Relaxed structures from a DFT study of these cases:
- H2 adsorbed on a full inhibitor layer of butylphosphonic acid (bound by BuPO3H2 + OH* → PC4H10O3* + H2O; 4.7 per nm²) on amorphous Ta2O5 with 4.7 OH per nm²
- the reaction C4H10O3P* + H2 → BuPO3H2 + H* at a full inhibitor layer of butylphosphonic acid (bound by BuPO3H2 + OH* → PC4H10O3* + H2O; 4.7 per nm²) on amorphous Ta2O5 with 4.7 OH per nm²

They can include metastable forms and reference structures, such as a clean host or a free molecule. Learned potentials proposed many of the starting structures, and made any amorphous part.

A slab (C24H66O78P6Ta24), relaxed in r2SCAN+rVV10 with the first 49 atoms held:
198
Lattice="11.1278 0 0 -0.443 11.4116 0 0 0 35" pbc="T T F"
H 3.724 9.519 6
H 2.882 7.387 6.176
O 2.842 9.295 6.318
O 2.924 6.495 6.567
H 0.595 9.244 6.573
H 1.854 0.684 7.546
O 0.745 9.534 7.479
H 6.773 5.905 7.679
O 9.882 7.999 7.74
O 7.698 6.181 7.752
O 4.599 10.291 7.785
O 2.536 0.328 8.125
O 4.84 5.154 8.054
Ta 2.679 9.712 8.248
Ta 3.183 6.081 8.387
O 7.596 0.341 8.471
O 9.711 10.951 8.577
H 5.228 4.593 8.747
O 1.61 5.16 8.701
O 10.525 2.332 8.774
O 10.202 5.142 8.752
Ta 9.133 6.652 8.841
O 3.209 7.957 8.753
Ta 5.841 0.005 9.033
O 1.934 2.64 8.963
Ta 10.502 9.309 9.037
O 4.866 1.625 9.154
Ta 9.224 1.087 9.33
Ta 0.371 3.85 9.551
O 7.918 2.576 9.663
O 1.227 9.525 9.707
Ta 3.028 1.444 9.814
O 8.508 8.423 9.819
O 3.427 10.754 9.916
O -0.254 7.551 10.129
O 3.652 5.793 10.381
O 8.093 5.995 10.474
O 5.946 4.169 10.618
O 5.814 10.594 10.649
Ta 7.89 4.029 10.814
O 9.86 3.814 10.904
O 9.649 0.663 11.041
O 5.704 8.032 10.97
O 10.435 9.963 11.014
O 1.763 1.004 11.234
O 3.557 2.826 11.165
O 1.224 3.877 11.188
Ta 7.494 7.897 11.373
O 2.809 8.551 11.393
Ta 0.794 8.445 11.534
Ta 4.302 4.594 11.566
Ta 4.341 9.548 11.604
Ta -0.26 11.366 12.269
O 1.318 6.806 12.418
O -0.067 1.976 12.541
O 10.048 7.966 12.532
O 8.037 3.656 12.619
O 7.595 9.348 12.609
Ta 1.989 2.604 12.689
O 3.74 11.01 12.703
O 0.881 9.874 12.818
O 7.714 6.703 12.934
Ta 10.06 3.502 13.008
O 2.877 4.613 12.972
O 5.409 5.274 12.979
O 10.507 5.348 13.18
O 4.838 8.727 13.289
O 9.513 11.11 13.535
O 1.637 0.782 13.718
O 3.577 2.197 13.656
O 0.87 3.676 13.89
Ta 1.411 5.672 13.914
Ta 9.673 6.987 14.046
Ta 3.459 0.35 14.325
Ta 6.644 5.718 14.308
Ta 8.204 10.008 14.33
O 2.897 6.866 14.586
O 9.378 3.075 14.688
O 0.192 7.053 14.841
O 8.544 5.538 14.949
Ta 4.08 8.205 14.92
O 8.659 8.351 15.017
O 3.185 9.847 15.026
O 5.158 0.93 15.16
O 5.804 7.099 15.168
O 6.633 10.541 15.187
O 6.578 4.179 15.449
O 1.371 5.071 15.924
O 7.652 1.896 16.015
O 9.189 10.79 15.995
Ta 8.325 3.77 16.173
O 2.802 0.694 16.279
Ta 6.447 0.555 16.429
O 10.2 4.262 16.782
O 4.342 8.117 16.966
P 0.401 4.941 17.089
H 6.025 7.825 17.334
O 7.873 5.456 17.378
O 4.384 11.059 17.434
P 8.841 10.591 17.46
P 3.391 0.175 17.594
O 0.029 6.327 17.708
H 0.751 7.02 17.667
H 8.277 8.547 17.678
O 7.384 10.994 17.735
H 1.09 2.892 17.844
O 1.949 8.068 17.81
H 0.292 0.002 17.944
O 6.862 7.727 17.851
O 9.061 9.103 17.898
H 1.919 9.564 17.886
O 6.14 1.71 18.113
P 3.377 7.7 18.11
O 8.247 3.077 18.184
O 2.003 10.522 18.223
C 1.176 3.885 18.296
H 2.236 4.134 18.339
O 3.448 6.151 18.307
P 7.177 6.276 18.418
C 10.467 0.044 18.479
H 10.173 1.098 18.522
H 4.393 5.867 18.509
H 3.867 2.312 18.552
C 3.325 1.424 18.877
O 5.871 5.691 18.933
H 2.27 1.691 18.97
P 7.128 2.445 19.02
H 9.22 7.017 19.34
H 4.242 9.522 19.339
H 6.084 4.378 19.45
H 10.573 4.011 19.597
C 4.045 8.475 19.58
C 0.537 3.939 19.686
H 5.02 8.004 19.741
H 10.678 9.853 19.746
C 8.299 6.61 19.768
O 6.341 3.472 19.876
C 10.161 10.81 19.865
H 8.854 1.191 20.033
H 7.318 0.368 20.114
H 4.903 0.679 20.149
H 0.888 6.031 20.054
C 3.837 0.913 20.225
H 0.734 2.992 20.199
H 8.556 5.629 20.185
C 7.803 1.334 20.272
H 9.173 10.566 20.273
H 7.433 8.485 20.376
H 1.244 0.428 20.486
C 1.078 5.074 20.548
H 2.889 11.383 20.467
H 2.167 4.973 20.613
H 2.251 8.895 20.702
C 7.708 7.528 20.836
C 3.185 8.336 20.833
C 0.23 0.265 20.86
H 10.887 1.251 20.916
H 2.903 7.288 20.982
H 4.214 2.799 21.186
H 6.78 7.088 21.219
H 2.558 2.238 21.337
C 3.603 1.907 21.358
H 8.398 3.79 21.394
H 9.59 8.217 21.61
C 7.666 1.8 21.724
H 6.63 2.08 21.928
H 9.624 2.664 21.938
C 0.473 5.08 21.944
H 10.514 5.182 21.895
H 4.222 9.882 21.908
C 8.659 7.786 21.996
C 8.581 2.962 22.086
C 3.931 8.838 22.066
H 4.866 8.276 22.162
H 0.293 10.068 22.221
C -0.167 11.059 22.249
H 7.898 0.949 22.375
H 0.691 4.149 22.475
H 0.857 5.908 22.545
H 8.932 6.833 22.462
H 7.754 9.665 22.589
C 3.911 1.306 22.723
H 9.953 10.94 22.655
H 4.943 0.949 22.778
H 0.846 0.264 22.946
H 3.262 0.45 22.926
C 8.046 8.711 23.039
C 3.122 8.711 23.347
H 2.196 9.287 23.289
H 3.768 2.032 23.526
C 8.378 3.437 23.517
H 2.851 7.669 23.537
H 7.147 8.268 23.475
H 7.355 3.79 23.667
H 9.056 4.255 23.768
H 8.742 8.923 23.852
H 8.557 2.627 24.228
H 3.682 9.073 24.211

A slab (C24H68O78P6Ta24), relaxed in r2SCAN+rVV10 with the first 49 atoms held:
200
Lattice="11.1278 0 0 -0.443 11.4116 0 0 0 35" pbc="T T F"
H 3.724 9.519 6
H 2.882 7.387 6.176
O 2.842 9.295 6.318
O 2.924 6.495 6.567
H 0.595 9.244 6.573
H 1.854 0.684 7.546
O 0.745 9.534 7.479
H 6.773 5.905 7.679
O 9.882 7.999 7.74
O 7.698 6.181 7.752
O 4.599 10.291 7.785
O 2.536 0.328 8.125
O 4.84 5.154 8.054
Ta 2.679 9.712 8.248
Ta 3.183 6.081 8.387
O 7.596 0.341 8.471
O 9.711 10.951 8.577
H 5.228 4.593 8.747
O 1.61 5.16 8.701
O 10.525 2.332 8.774
O 10.202 5.142 8.752
Ta 9.133 6.652 8.841
O 3.209 7.957 8.753
Ta 5.841 0.005 9.033
O 1.934 2.64 8.963
Ta 10.502 9.309 9.037
O 4.866 1.625 9.154
Ta 9.224 1.087 9.33
Ta 0.371 3.85 9.551
O 7.918 2.576 9.663
O 1.227 9.525 9.707
Ta 3.028 1.444 9.814
O 8.508 8.423 9.819
O 3.427 10.754 9.916
O -0.254 7.551 10.129
O 3.652 5.793 10.381
O 8.093 5.995 10.474
O 5.946 4.169 10.618
O 5.814 10.594 10.649
Ta 7.89 4.029 10.814
O 9.86 3.814 10.904
O 9.649 0.663 11.041
O 5.704 8.032 10.97
O 10.435 9.963 11.014
O 1.763 1.004 11.234
O 3.557 2.826 11.165
O 1.224 3.877 11.188
Ta 7.494 7.897 11.373
O 2.809 8.551 11.393
Ta 0.795 8.446 11.532
Ta 4.302 4.596 11.567
Ta 4.345 9.545 11.613
Ta -0.265 11.365 12.271
O 1.31 6.798 12.406
O -0.067 1.978 12.531
O 10.038 7.965 12.529
O 8.037 3.668 12.62
O 7.595 9.348 12.608
Ta 1.988 2.602 12.685
O 3.739 11.009 12.698
O 0.876 9.872 12.82
O 7.71 6.702 12.939
Ta 10.064 3.502 12.998
O 2.877 4.609 12.971
O 5.403 5.291 12.985
O 10.497 5.349 13.189
O 4.856 8.728 13.299
O 9.506 11.113 13.536
O 3.572 2.189 13.65
O 1.623 0.783 13.715
O 0.867 3.678 13.886
Ta 1.41 5.672 13.907
Ta 9.675 6.99 14.049
Ta 3.443 0.341 14.32
Ta 6.652 5.712 14.309
Ta 8.195 10.009 14.332
O 2.905 6.853 14.562
O 9.377 3.052 14.67
O 0.2 7.067 14.828
Ta 4.058 8.208 14.925
O 8.54 5.552 14.973
O 8.652 8.352 15.019
O 3.136 9.832 14.984
O 5.139 0.909 15.157
O 5.825 7.092 15.232
O 6.616 10.519 15.19
O 6.598 4.153 15.413
O 1.365 5.084 15.923
O 7.632 1.865 15.98
O 9.17 10.788 15.996
H 4.261 3.653 16.157
Ta 8.336 3.718 16.165
O 2.778 0.673 16.268
Ta 6.427 0.534 16.43
H 3.629 3.988 16.369
H 6.473 7.516 16.736
O 10.21 4.232 16.75
O 4.206 8.149 16.931
P 0.382 4.953 17.079
O 7.873 5.308 17.439
O 4.362 11.061 17.434
P 8.828 10.593 17.465
P 3.367 0.176 17.592
O 6.932 7.636 17.614
H 8.324 8.516 17.631
O -0.038 6.341 17.66
H 0.688 7.035 17.679
O 7.369 10.991 17.739
H 0.271 0.032 17.923
H 1.075 2.935 17.903
O 1.871 8.071 17.919
O 9.062 9.11 17.911
H 1.877 9.56 17.94
O 6.141 1.718 18.098
P 3.325 7.72 18.12
O 8.33 2.945 18.152
O 1.982 10.534 18.237
C 1.151 3.941 18.327
O 3.422 6.17 18.313
H 2.209 4.196 18.383
P 7.182 6.259 18.367
C 10.453 0.061 18.47
H 10.141 1.11 18.515
H 3.853 2.327 18.507
H 4.376 5.9 18.483
C 3.312 1.446 18.853
O 5.861 5.733 18.901
H 2.259 1.716 18.95
P 7.164 2.419 18.996
H 9.213 7.035 19.303
H 4.272 9.536 19.301
H 6.121 4.393 19.384
H 10.524 4.097 19.591
C 4.045 8.5 19.562
C 0.486 4.033 19.702
C 8.266 6.681 19.722
H 5.006 7.999 19.714
H 10.704 9.887 19.741
O 6.429 3.511 19.818
C 10.175 10.837 19.857
H 0.833 6.137 20.014
H 4.9 0.717 20.121
H 8.811 1.115 20.077
H 7.237 0.369 20.155
C 3.835 0.952 20.203
H 0.679 3.103 20.247
H 8.477 5.724 20.214
H 7.428 8.612 20.193
C 7.765 1.316 20.293
H 9.195 10.583 20.279
H 3.332 0.014 20.463
H 1.262 0.452 20.467
C 1.006 5.195 20.541
H 2.093 5.095 20.637
C 7.663 7.675 20.712
H 2.273 8.996 20.683
C 0.242 0.317 20.831
H 10.911 1.311 20.839
C 3.189 8.412 20.823
H 2.872 7.376 20.993
H 4.226 2.849 21.141
H 6.714 7.277 21.087
C 3.613 1.961 21.326
H 2.569 2.298 21.308
H 8.522 3.746 21.321
H 9.535 8.358 21.519
C 7.625 1.837 21.725
H 10.409 5.358 21.84
H 6.605 2.189 21.893
C 0.365 5.244 21.919
C 8.581 7.968 21.891
H 4.296 9.935 21.863
H 9.628 2.572 22.004
C 3.949 8.912 22.047
C 8.603 2.953 22.071
H 4.851 8.305 22.173
C -0.187 11.169 22.245
H 0.237 10.162 22.264
H 7.786 0.998 22.412
H 8.814 7.031 22.41
H 7.695 9.889 22.364
H 0.555 4.323 22.479
H 0.743 6.08 22.511
H 9.926 11.104 22.646
H 4.954 1.004 22.745
C 3.925 1.369 22.695
H 0.843 0.383 22.92
H 3.271 0.521 22.908
C 7.954 8.953 22.868
H 2.226 9.487 23.231
H 7.034 8.547 23.296
C 3.12 8.867 23.322
H 3.794 2.103 23.493
C 8.356 3.531 23.456
H 7.36 3.978 23.518
H 2.793 7.847 23.54
H 9.087 4.302 23.705
H 8.63 9.191 23.691
H 8.419 2.754 24.222
H 3.687 9.228 24.182

A slab (C24H68O78P6Ta24), relaxed in r2SCAN+rVV10 with the first 49 atoms held:
200
Lattice="11.1278 0 0 -0.443 11.4116 0 0 0 35" pbc="T T F"
H 3.724 9.519 6
H 2.882 7.387 6.176
O 2.842 9.295 6.318
O 2.924 6.495 6.567
H 0.595 9.244 6.573
H 1.854 0.684 7.546
O 0.745 9.534 7.479
H 6.773 5.905 7.679
O 9.882 7.999 7.74
O 7.698 6.181 7.752
O 4.599 10.291 7.785
O 2.536 0.328 8.125
O 4.84 5.154 8.054
Ta 2.679 9.712 8.248
Ta 3.183 6.081 8.387
O 7.596 0.341 8.471
O 9.711 10.951 8.577
H 5.228 4.593 8.747
O 1.61 5.16 8.701
O 10.525 2.332 8.774
O 10.202 5.142 8.752
Ta 9.133 6.652 8.841
O 3.209 7.957 8.753
Ta 5.841 0.005 9.033
O 1.934 2.64 8.963
Ta 10.502 9.309 9.037
O 4.866 1.625 9.154
Ta 9.224 1.087 9.33
Ta 0.371 3.85 9.551
O 7.918 2.576 9.663
O 1.227 9.525 9.707
Ta 3.028 1.444 9.814
O 8.508 8.423 9.819
O 3.427 10.754 9.916
O -0.254 7.551 10.129
O 3.652 5.793 10.381
O 8.093 5.995 10.474
O 5.946 4.169 10.618
O 5.814 10.594 10.649
Ta 7.89 4.029 10.814
O 9.86 3.814 10.904
O 9.649 0.663 11.041
O 5.704 8.032 10.97
O 10.435 9.963 11.014
O 1.763 1.004 11.234
O 3.557 2.826 11.165
O 1.224 3.877 11.188
Ta 7.494 7.897 11.373
O 2.809 8.551 11.393
Ta 0.793 8.445 11.534
Ta 4.302 4.595 11.566
Ta 4.342 9.547 11.605
Ta -0.261 11.366 12.27
O 1.318 6.804 12.417
O -0.067 1.977 12.541
O 10.046 7.965 12.53
O 8.039 3.657 12.62
O 7.594 9.348 12.609
Ta 1.989 2.604 12.688
O 3.741 11.006 12.705
O 0.88 9.874 12.819
O 7.714 6.703 12.934
Ta 10.061 3.502 13.009
O 2.877 4.612 12.973
O 5.409 5.277 12.977
O 10.507 5.348 13.184
O 4.837 8.721 13.289
O 9.511 11.111 13.537
O 3.579 2.191 13.649
O 1.635 0.781 13.718
O 0.872 3.677 13.892
Ta 1.41 5.672 13.914
Ta 9.673 6.989 14.047
Ta 3.456 0.347 14.325
Ta 6.646 5.719 14.305
Ta 8.2 10.009 14.331
O 2.895 6.862 14.59
O 9.382 3.076 14.69
O 0.193 7.06 14.838
Ta 4.08 8.2 14.921
O 8.545 5.542 14.953
O 8.656 8.352 15.016
O 3.189 9.845 15.026
O 5.153 0.934 15.163
O 5.801 7.094 15.172
O 6.627 10.541 15.185
O 6.585 4.164 15.425
O 1.353 5.077 15.93
O 7.653 1.89 16.014
O 9.181 10.786 15.999
H 4.247 3.65 16.14
Ta 8.323 3.765 16.173
O 2.795 0.69 16.276
Ta 6.442 0.555 16.43
H 3.609 3.972 16.358
O 10.187 4.269 16.793
O 4.333 8.112 16.97
P 0.386 4.955 17.097
H 6.003 7.827 17.342
O 7.842 5.445 17.375
O 4.377 11.064 17.437
P 8.829 10.584 17.463
P 3.384 0.182 17.595
O 0.009 6.345 17.704
H 0.731 7.037 17.662
H 8.253 8.543 17.686
O 7.373 10.991 17.736
O 1.935 8.083 17.805
H 1.082 2.915 17.864
O 6.845 7.722 17.85
O 9.042 9.096 17.9
H 1.908 9.575 17.889
H -0.16 11.398 17.951
O 6.132 1.719 18.107
P 3.36 7.709 18.113
O 8.247 3.07 18.184
O 1.998 10.532 18.229
C 1.158 3.909 18.315
O 3.418 6.161 18.319
H 2.216 4.163 18.369
P 7.152 6.268 18.416
C 10.457 0.035 18.482
H 10.166 1.09 18.52
H 3.85 2.328 18.539
H 4.363 5.868 18.509
C 3.315 1.438 18.87
O 5.842 5.689 18.928
H 2.258 1.697 18.964
P 7.123 2.446 19.017
H 9.198 6.997 19.337
H 4.257 9.525 19.331
H 6.068 4.375 19.445
H 10.542 4.017 19.6
C 4.028 8.487 19.582
C 0.506 3.961 19.698
C 8.274 6.598 19.767
H 4.985 7.989 19.764
H 10.647 9.845 19.762
O 6.342 3.476 19.875
C 10.142 10.809 19.873
H 8.839 1.185 20.04
H 7.301 0.364 20.102
H 4.9 0.716 20.148
H 0.815 6.06 20.068
C 3.831 0.936 20.221
H 0.714 3.02 20.216
H 8.524 5.618 20.189
C 7.786 1.329 20.27
H 9.151 10.58 20.281
H 7.408 8.477 20.359
H 1.248 0.378 20.508
H 2.896 11.399 20.464
H 2.115 5.027 20.627
C 1.024 5.106 20.562
H 2.237 8.987 20.674
C 7.687 7.526 20.827
C 3.144 8.39 20.823
C 0.22 0.264 20.86
H 10.914 1.269 20.874
H 2.815 7.356 20.972
H 4.186 2.826 21.185
H 6.762 7.088 21.221
H 2.534 2.251 21.323
C 3.581 1.929 21.352
H 8.431 3.755 21.396
H 9.567 8.236 21.585
C 7.635 1.789 21.722
H 6.603 2.091 21.911
H 10.457 5.173 21.908
H 4.245 9.891 21.9
H 9.609 2.6 21.986
C 0.418 5.097 21.957
C 8.642 7.802 21.981
C 8.571 2.93 22.101
C 3.891 8.867 22.065
H 4.789 8.253 22.191
H 0.166 10.087 22.284
C -0.238 11.103 22.269
H 7.838 0.931 22.374
H 0.657 4.169 22.486
H 8.924 6.856 22.456
H 0.782 5.931 22.56
H 7.716 9.676 22.553
C 3.881 1.329 22.719
H 9.869 11.054 22.657
H 4.914 0.978 22.783
H 3.236 0.469 22.915
H 0.795 0.299 22.959
C 8.026 8.734 23.015
H 2.161 9.442 23.239
C 3.046 8.808 23.328
H 3.727 2.054 23.521
C 8.339 3.424 23.52
H 2.702 7.788 23.522
H 7.137 8.284 23.466
H 7.326 3.819 23.633
H 9.041 4.216 23.789
H 8.727 8.968 23.818
H 8.46 2.613 24.243
H 3.608 9.143 24.202

A slab (C24H66O78P6Ta24), relaxed in r2SCAN+rVV10 with the first 49 atoms held:
198
Lattice="11.1278 0 0 -0.443 11.4116 0 0 0 35" pbc="T T F"
H 3.724 9.519 6
H 2.882 7.387 6.176
O 2.842 9.295 6.318
O 2.924 6.495 6.567
H 0.595 9.244 6.573
H 1.854 0.684 7.546
O 0.745 9.534 7.479
H 6.773 5.905 7.679
O 9.882 7.999 7.74
O 7.698 6.181 7.752
O 4.599 10.291 7.785
O 2.536 0.328 8.125
O 4.84 5.154 8.054
Ta 2.679 9.712 8.248
Ta 3.183 6.081 8.387
O 7.596 0.341 8.471
O 9.711 10.951 8.577
H 5.228 4.593 8.747
O 1.61 5.16 8.701
O 10.525 2.332 8.774
O 10.202 5.142 8.752
Ta 9.133 6.652 8.841
O 3.209 7.957 8.753
Ta 5.841 0.005 9.033
O 1.934 2.64 8.963
Ta 10.502 9.309 9.037
O 4.866 1.625 9.154
Ta 9.224 1.087 9.33
Ta 0.371 3.85 9.551
O 7.918 2.576 9.663
O 1.227 9.525 9.707
Ta 3.028 1.444 9.814
O 8.508 8.423 9.819
O 3.427 10.754 9.916
O -0.254 7.551 10.129
O 3.652 5.793 10.381
O 8.093 5.995 10.474
O 5.946 4.169 10.618
O 5.814 10.594 10.649
Ta 7.89 4.029 10.814
O 9.86 3.814 10.904
O 9.649 0.663 11.041
O 5.704 8.032 10.97
O 10.435 9.963 11.014
O 1.763 1.004 11.234
O 3.557 2.826 11.165
O 1.224 3.877 11.188
Ta 7.494 7.897 11.373
O 2.809 8.551 11.393
Ta 0.796 8.438 11.537
Ta 4.299 4.61 11.567
Ta 4.355 9.535 11.637
Ta -0.256 11.352 12.282
O 1.303 6.782 12.417
O -0.032 1.955 12.524
O 8.053 3.696 12.61
O 10.065 7.971 12.555
O 7.599 9.343 12.614
Ta 2.029 2.579 12.688
O 3.794 10.998 12.745
O 0.889 9.871 12.818
Ta 10.107 3.497 12.94
O 5.384 5.434 12.904
O 7.749 6.694 12.927
O 2.888 4.595 12.985
O 10.47 5.346 13.255
O 4.854 8.67 13.312
O 9.534 11.111 13.585
O 1.68 0.777 13.718
O 3.625 2.183 13.665
O 0.872 3.666 13.849
Ta 1.396 5.667 13.927
Ta 9.67 7.016 14.079
Ta 6.65 5.723 14.249
Ta 3.497 0.356 14.369
Ta 8.178 10.04 14.353
O 9.359 2.945 14.565
O 2.877 6.821 14.611
O 0.197 7.09 14.85
Ta 4.058 8.169 14.953
O 8.573 8.339 14.998
O 3.192 9.818 15.003
O 6.593 4.021 15.089
O 8.497 5.589 15.059
O 6.638 10.68 15.171
O 5.134 0.956 15.339
O 5.793 7.009 15.267
O 1.215 5.009 15.903
Ta 8.275 3.658 15.977
O 9.14 10.636 16.1
O 2.732 0.577 16.27
O 7.667 1.889 16.326
Ta 6.387 0.497 16.638
O 10.06 4.146 16.788
H 6.385 7.046 16.879
O 4.207 8.088 16.953
P 0.276 4.822 17.088
O 7.522 4.629 17.549
P 8.712 10.335 17.533
O 4.29 10.959 17.483
P 3.269 0.021 17.598
H 1.062 2.775 17.697
O -0.087 6.196 17.737
O 6.898 7.064 17.732
H 8.201 8.205 17.663
O 7.225 10.695 17.734
H 0.672 6.857 17.769
O 8.919 8.828 17.909
H 1.864 9.336 17.91
O 1.906 7.852 17.96
H 0.017 0.002 18.105
P 3.372 7.52 18.125
O 1.882 10.335 18.143
C 1.083 3.732 18.231
O 3.512 5.969 18.197
H 2.127 4.038 18.307
O 6.18 1.48 18.38
P 7.041 5.691 18.529
H 3.697 2.144 18.576
H 4.407 5.651 18.566
C 9.786 11.199 18.664
H 9.751 0.748 18.899
C 3.125 1.262 18.873
H 2.071 1.539 18.893
O 8.386 2.511 19.208
O 5.738 5.296 19.177
H 9.213 6.276 19.273
H 10.453 3.654 19.505
H 3.978 9.327 19.49
P 7.061 1.961 19.582
C 0.415 3.639 19.605
H 5.158 8.036 19.57
C 4.084 8.244 19.597
H 10.736 9.533 19.641
C 8.269 6.028 19.767
H 5.935 3.812 19.939
C 10.125 10.395 19.925
H 0.645 2.66 20.039
H 4.63 0.549 20.209
C 3.565 0.766 20.248
H 0.605 5.705 20.197
H 7.895 8.092 20.234
H 7.41 11.26 20.246
H 8.41 5.063 20.27
H 1.01 0.329 20.443
O 6.13 2.953 20.396
H 9.217 9.985 20.379
H 2.617 11.234 20.482
C 0.889 4.717 20.574
H 1.985 4.709 20.612
C 7.242 0.602 20.749
C 7.833 7.127 20.744
H 2.366 7.858 20.845
C 3.456 7.75 20.898
C -0.257 11.234 20.949
H 6.28 0.129 20.958
H 3.654 6.68 21.019
H 6.783 6.978 21.021
H 3.689 2.751 21.057
H 10.657 0.614 21.326
C 3.287 1.779 21.354
H 2.205 1.906 21.465
H 1.006 9.663 21.732
H 8.833 1.591 21.812
H 9.737 7.044 21.753
H 10.359 4.472 21.947
C 7.907 1.056 22.048
C 0.323 4.506 21.971
C 8.678 7.142 22.018
H 3.79 9.581 21.972
C 3.984 8.511 22.109
C 0.289 10.403 22.1
H 5.075 8.404 22.153
H 0.668 3.558 22.393
H 8.357 10.556 22.437
H 8.262 5.062 22.526
H 8.572 8.116 22.506
H 4.986 1.321 22.612
H 7.262 1.779 22.557
H 10.618 9.859 22.612
C 3.897 1.363 22.685
H 0.619 5.305 22.655
H 0.797 11.023 22.841
H 3.543 0.375 22.992
C 8.268 6.048 22.997
C 7.764 11.3 22.98
H 6.824 10.802 23.248
H 7.258 6.232 23.373
C 3.36 8.034 23.413
H 2.276 8.169 23.398
H 3.646 2.069 23.479
H 3.559 6.972 23.577
H 8.943 6 23.853
H 9.903 0.789 23.979
C 8.95 0.318 24.236
H 3.752 8.584 24.271
H 8.366 1.043 24.807
H 8.72 10.882 24.889

A slab (C24H66O78P6Ta24), relaxed in r2SCAN+rVV10 with the first 49 atoms held:
198
Lattice="11.1278 0 0 -0.443 11.4116 0 0 0 35" pbc="T T F"
H 3.724 9.519 6
H 2.882 7.387 6.176
O 2.842 9.295 6.318
O 2.924 6.495 6.567
H 0.595 9.244 6.573
H 1.854 0.684 7.546
O 0.745 9.534 7.479
H 6.773 5.905 7.679
O 9.882 7.999 7.74
O 7.698 6.181 7.752
O 4.599 10.291 7.785
O 2.536 0.328 8.125
O 4.84 5.154 8.054
Ta 2.679 9.712 8.248
Ta 3.183 6.081 8.387
O 7.596 0.341 8.471
O 9.711 10.951 8.577
H 5.228 4.593 8.747
O 1.61 5.16 8.701
O 10.525 2.332 8.774
O 10.202 5.142 8.752
Ta 9.133 6.652 8.841
O 3.209 7.957 8.753
Ta 5.841 0.005 9.033
O 1.934 2.64 8.963
Ta 10.502 9.309 9.037
O 4.866 1.625 9.154
Ta 9.224 1.087 9.33
Ta 0.371 3.85 9.551
O 7.918 2.576 9.663
O 1.227 9.525 9.707
Ta 3.028 1.444 9.814
O 8.508 8.423 9.819
O 3.427 10.754 9.916
O -0.254 7.551 10.129
O 3.652 5.793 10.381
O 8.093 5.995 10.474
O 5.946 4.169 10.618
O 5.814 10.594 10.649
Ta 7.89 4.029 10.814
O 9.86 3.814 10.904
O 9.649 0.663 11.041
O 5.704 8.032 10.97
O 10.435 9.963 11.014
O 1.763 1.004 11.234
O 3.557 2.826 11.165
O 1.224 3.877 11.188
Ta 7.494 7.897 11.373
O 2.809 8.551 11.393
Ta 0.795 8.446 11.532
Ta 4.302 4.596 11.567
Ta 4.345 9.546 11.612
Ta -0.264 11.365 12.27
O 1.31 6.8 12.406
O -0.068 1.977 12.531
O 10.038 7.965 12.53
O 8.036 3.667 12.62
O 7.596 9.347 12.608
Ta 1.988 2.602 12.685
O 3.738 11.012 12.696
O 0.876 9.873 12.82
O 7.709 6.702 12.94
Ta 10.063 3.502 12.998
O 2.876 4.61 12.97
O 5.402 5.287 12.988
O 10.497 5.349 13.186
O 4.857 8.733 13.298
O 9.507 11.113 13.534
O 1.624 0.784 13.714
O 3.57 2.194 13.656
O 0.865 3.678 13.886
Ta 1.411 5.671 13.908
Ta 9.674 6.988 14.047
Ta 3.445 0.343 14.318
Ta 6.648 5.712 14.313
Ta 8.199 10.008 14.331
O 2.906 6.857 14.558
O 9.373 3.054 14.669
O 0.199 7.062 14.83
Ta 4.059 8.212 14.923
O 8.539 5.547 14.97
O 8.654 8.351 15.021
O 3.135 9.834 14.984
O 5.142 0.906 15.154
O 5.827 7.099 15.228
O 6.622 10.522 15.19
O 6.588 4.171 15.44
O 1.382 5.082 15.92
O 7.63 1.874 15.977
O 9.177 10.788 15.993
Ta 8.338 3.727 16.166
O 2.783 0.675 16.27
Ta 6.432 0.538 16.427
O 10.222 4.228 16.741
H 6.479 7.521 16.739
O 4.211 8.152 16.929
P 0.395 4.947 17.072
O 7.905 5.323 17.445
O 4.369 11.06 17.432
P 8.836 10.598 17.463
P 3.373 0.172 17.591
O 6.94 7.642 17.615
H 8.332 8.522 17.629
O -0.027 6.335 17.656
H 0.7 7.027 17.679
O 7.378 10.998 17.735
H 0.28 0.036 17.919
H 1.086 2.929 17.898
O 1.882 8.064 17.925
O 9.069 9.116 17.911
H 1.886 9.555 17.941
O 6.147 1.715 18.102
O 8.331 2.952 18.15
P 3.338 7.716 18.121
O 1.989 10.53 18.236
C 1.166 3.935 18.319
O 3.444 6.167 18.31
H 2.223 4.191 18.37
P 7.202 6.269 18.37
C 10.463 0.066 18.466
H 10.152 1.115 18.511
H 3.863 2.322 18.509
H 4.4 5.905 18.487
C 3.32 1.441 18.853
O 5.883 5.735 18.903
H 2.268 1.715 18.953
P 7.169 2.421 18.997
H 9.227 7.055 19.308
H 4.282 9.534 19.301
H 6.136 4.398 19.387
H 10.542 4.096 19.587
C 4.058 8.497 19.562
C 0.504 4.031 19.696
C 8.282 6.698 19.726
H 5.02 7.999 19.714
H 10.713 9.892 19.737
O 6.432 3.51 19.819
C 10.184 10.842 19.853
H 0.859 6.135 20.003
H 4.908 0.71 20.119
H 8.823 1.121 20.073
H 7.252 0.372 20.158
C 3.844 0.946 20.203
H 0.696 3.101 20.242
H 8.496 5.742 20.218
H 7.439 8.627 20.198
C 7.777 1.32 20.292
H 9.204 10.589 20.275
H 3.34 0.008 20.461
H 1.272 0.455 20.464
C 1.027 5.193 20.533
H 2.113 5.089 20.632
C 7.675 7.689 20.716
H 2.284 8.99 20.683
C 0.252 0.322 20.827
H 10.922 1.316 20.835
C 3.202 8.407 20.823
H 2.887 7.371 20.992
H 4.237 2.841 21.142
H 6.726 7.289 21.089
C 3.624 1.953 21.328
H 2.58 2.29 21.313
H 8.531 3.754 21.313
H 9.545 8.373 21.526
C 7.641 1.844 21.725
H 10.427 5.369 21.826
H 6.621 2.193 21.896
C 0.382 5.249 21.909
C 8.591 7.982 21.897
H 4.307 9.931 21.864
H 9.644 2.585 21.993
C 3.96 8.908 22.048
C 8.618 2.963 22.064
H 4.863 8.301 22.175
C -0.178 11.174 22.241
H 0.246 10.166 22.26
H 7.808 1.006 22.412
H 8.824 7.045 22.414
H 7.703 9.902 22.371
H 0.567 4.329 22.472
H 0.763 6.086 22.499
H 9.936 11.11 22.643
H 4.97 0.994 22.741
C 3.941 1.359 22.695
H 0.853 0.387 22.917
H 3.287 0.51 22.908
C 7.962 8.965 22.874
H 2.235 9.482 23.229
H 7.042 8.559 23.3
C 3.129 8.863 23.321
C 8.375 3.542 23.449
H 3.812 2.091 23.494
H 7.379 3.986 23.516
H 2.804 7.842 23.54
H 9.105 4.316 23.694
H 8.637 9.203 23.698
H 8.445 2.767 24.217
H 3.694 9.225 24.183
